Relaxed crystal structures

Li2TaNbO6 (R3), relaxed in HSE06:
{"group": "R3", "cell": {"a": 5.134, "c": 13.813}, "sites": [["Li", "3a", 0, 0, 0], ["Li", "3a", 0, 0, 0.4962], ["Ta", "3a", 0, 0, 0.7156], ["Nb", "3a", 0, 0, 0.2163], ["O", "9b", 0.0482, 0.3438, 0.7819], ["O", "9b", 0.0489, 0.7063, 0.282]]}

La5RuTe4 (I4/m), relaxed in HSE06:
{"group": "I4/m", "cell": {"a": 10.071, "c": 6.539}, "sites": [["La", "2a", 0, 0, 0], ["La", "8h", 0.2429, 0.4105, 0], ["Ru", "2b", 0, 0, 0.5], ["Te", "8h", 0.0889, 0.6923, 0]]}

PrPdH4 (Cmcm), relaxed in HSE06:
{"group": "Cmcm", "cell": {"a": 3.95, "b": 12.254, "c": 5.063}, "sites": [["Pr", "4c", 0, 0.365, 0.25], ["Pd", "4c", 0, 0.0952, 0.25], ["H", "4a", 0, 0, 0], ["H", "4c", 0, 0.5841, 0.25], ["H", "8f", 0, 0.1944, 0.5097]]}

Sr2Bi2O2S3 (C2/m), relaxed in HSE06:
{"group": "C2/m", "cell": {"a": 13.134, "b": 3.974, "c": 9.559, "beta": 124.44}, "sites": [["Sr", "4i", 0.0982, 0, 0.3898], ["Bi", "4i", 0.3076, 0, 0.8626], ["O", "4i", 0.3127, 0, 0.6515], ["S", "2a", 0, 0, 0], ["S", "4i", 0.3696, 0, 0.2859]]}
